Relaxed structures: F-43m ZnSe(100) on P4/nmm BiOBr(001)

2 cells of ZnSe(100) on 2 of BiOBr(001), with [001] along [110]; the film is strained by −1.7% and −1.7% in the plane and +1.9% along its normal. The learned potential PET-MAD placed the film on the substrate, for up to three pairs of terminations. DFT then relaxed up to 6 Å on each side of the interface, with the rest of the substrate held and the rest of the film rigid, and the same atoms of each slab alone.

The interface (12 Bi, 12 Br, 12 O, 14 Se and 14 Zn atoms), relaxed in r2SCAN+rVV10:
64
Lattice="3.9257 3.9257 0 -3.9257 3.9257 0 0 0 56" pbc="T T F"
Br -1.967 3.93 6.953
Br 1.959 3.93 6.953
Bi -0.006 1.962 8.546
Bi -0.006 5.888 8.546
O -0.003 0.003 9.788
O 1.96 1.964 9.788
O -0.003 3.929 9.788
O 1.96 5.89 9.788
Bi -1.965 3.929 11.033
Bi 1.96 3.929 11.033
Br 0 1.963 12.574
Br 0 5.889 12.574
Br -1.963 3.926 15.127
Br 1.963 3.926 15.127
Bi 0 1.963 16.675
Bi 0 5.889 16.675
O 0 0 17.924
O -1.963 1.963 17.924
O 1.963 1.963 17.924
O 0 3.926 17.924
Bi -1.963 3.926 19.172
Bi 1.963 3.926 19.172
Br 0 1.963 20.72
Br 0 5.889 20.72
Br -1.963 3.926 23.273
Br 1.963 3.926 23.273
Bi 0 1.956 24.815
Bi 0 5.895 24.815
O -1.963 1.963 26.058
O 1.963 1.963 26.058
O -0.001 3.926 26.06
O 3.925 3.925 26.058
Bi -1.955 3.926 27.299
Bi 1.953 3.926 27.299
Br 0 1.998 28.839
Br 0 5.853 28.838
Zn 0.001 3.925 31.162
Se -2.227 3.925 31.53
Se 2.229 3.925 31.53
Zn -1.961 1.962 33.001
Zn -1.961 5.888 33.001
Se 0.002 1.977 34.454
Se 0.002 5.872 34.454
Zn -3.924 3.924 35.877
Zn 0.002 3.925 35.897
Se -1.961 3.925 37.325
Se 1.965 3.924 37.325
Zn -1.961 1.962 38.763
Zn -1.961 5.887 38.763
Se 0.002 1.962 40.202
Se 0.002 5.887 40.202
Zn -3.924 3.925 41.64
Zn 0.002 3.925 41.64
Se -1.961 3.925 43.079
Se 1.965 3.924 43.079
Zn -1.961 1.962 44.517
Zn -1.961 5.887 44.517
Se -0.011 1.962 45.955
Se 0.014 5.886 45.954
Zn -3.923 3.924 47.406
Zn 0.002 3.924 47.409
Se 1.967 3.661 48.897
Se -1.962 4.195 48.897
Zn 1.959 5.891 49.035

The strained slab of F-43m ZnSe(100) alone (14 Se and 14 Zn atoms), relaxed in r2SCAN+rVV10:
28
Lattice="3.9257 3.9257 0 -3.9257 3.9257 0 0 0 30.72" pbc="T T F"
Zn -0.003 3.929 6.53
Se -2.233 3.926 6.67
Se 2.227 3.925 6.668
Zn -1.96 1.963 8.157
Zn 1.962 1.963 8.158
Se 0 1.98 9.614
Se 0.001 5.871 9.611
Zn -3.92 3.925 11.035
Zn 0.006 3.927 11.057
Se -1.958 3.925 12.48
Se 1.967 3.925 12.48
Zn -1.958 1.962 13.918
Zn -1.958 5.888 13.918
Se 0.004 1.962 15.357
Se 0.004 5.888 15.357
Zn -3.921 3.925 16.795
Zn 0.004 3.925 16.795
Se -1.958 3.925 18.234
Se 1.967 3.925 18.234
Zn -1.958 1.962 19.672
Zn -1.958 5.888 19.672
Se -0.008 1.962 21.11
Se 0.016 5.886 21.109
Zn -3.921 3.924 22.561
Zn 0.005 3.925 22.564
Se 1.969 3.662 24.052
Se -1.959 4.196 24.052
Zn -1.964 1.966 24.19

The interface (12 Bi, 12 Br, 12 O, 14 Se and 14 Zn atoms), relaxed in r2SCAN+rVV10:
64
Lattice="3.9257 3.9257 0 -3.9257 3.9257 0 0 0 60.48" pbc="T T F"
Br -1.967 3.93 7.719
Br 1.959 3.93 7.719
Bi -0.006 1.962 9.312
Bi -0.006 5.888 9.312
O -0.003 0.003 10.553
O 1.96 1.964 10.553
O -0.003 3.929 10.553
O 1.96 5.89 10.553
Bi -1.965 3.929 11.799
Bi 1.96 3.929 11.799
Br 0 1.963 13.339
Br 0 5.889 13.339
Br -1.963 3.926 15.893
Br 1.963 3.926 15.893
Bi 0 1.963 17.44
Bi 0 5.889 17.44
O 0 0 18.689
O -1.963 1.963 18.689
O 1.963 1.963 18.689
O 0 3.926 18.689
Bi -1.963 3.926 19.938
Bi 1.963 3.926 19.938
Br 0 1.963 21.485
Br 0 5.889 21.485
Br -1.963 3.926 24.039
Br 1.963 3.926 24.039
Bi 0 1.964 25.58
Bi -0.001 5.888 25.579
O -1.963 1.963 26.822
O 1.964 1.963 26.821
O -0.001 3.927 26.822
O 3.925 3.925 26.82
Bi -1.964 3.926 28.07
Bi 1.962 3.925 28.053
Br -0.002 1.964 29.628
Br 0.002 5.89 29.626
Se -1.955 3.937 32.193
Zn -1.947 2.45 33.927
Zn -1.946 5.425 33.926
Se 0.016 1.977 35.288
Se 0.015 5.902 35.288
Zn -0.009 0.014 36.735
Zn 0.04 3.94 36.735
Se -1.947 3.94 38.158
Se 1.979 3.94 38.181
Zn -1.946 1.977 39.605
Zn -1.946 5.903 39.605
Se 0.017 1.977 41.043
Se 0.017 5.902 41.043
Zn -3.909 3.94 42.482
Zn 0.017 3.94 42.482
Se -1.946 3.94 43.92
Se 1.979 3.94 43.92
Zn -1.946 1.977 45.359
Zn -1.946 5.903 45.359
Se 0.017 1.977 46.797
Se 0.017 5.902 46.797
Zn 0.018 0.033 48.229
Zn 0.019 3.92 48.233
Se -1.947 3.944 49.685
Se 1.984 3.941 49.687
Zn -1.469 5.906 51.043
Zn 1.503 5.909 51.039
Se 0.021 5.893 52.78

The strained slab of F-43m ZnSe(100) alone (14 Se and 14 Zn atoms), relaxed in r2SCAN+rVV10:
28
Lattice="3.9257 3.9257 0 -3.9257 3.9257 0 0 0 33.6" pbc="T T F"
Se -1.951 3.94 6.483
Zn -1.948 2.471 8.238
Zn -1.947 5.409 8.237
Se 0.016 1.978 9.598
Se 0.015 5.904 9.598
Zn -0.008 0.016 11.049
Zn 0.044 3.941 11.049
Se -1.945 3.94 12.472
Se 1.981 3.941 12.497
Zn -1.941 1.978 13.919
Zn -1.941 5.903 13.919
Se 0.021 1.978 15.358
Se 0.022 5.903 15.358
Zn -3.904 3.94 16.796
Zn 0.022 3.94 16.796
Se -1.941 3.94 18.235
Se 1.984 3.94 18.235
Zn -1.941 1.978 19.673
Zn -1.941 5.903 19.673
Se 0.021 1.978 21.112
Se 0.022 5.903 21.112
Zn 0.022 0.034 22.544
Zn 0.024 3.921 22.547
Se -1.942 3.945 24
Se 1.989 3.942 24.001
Zn -1.464 5.907 25.357
Zn 1.508 5.91 25.354
Se 0.026 5.894 27.094
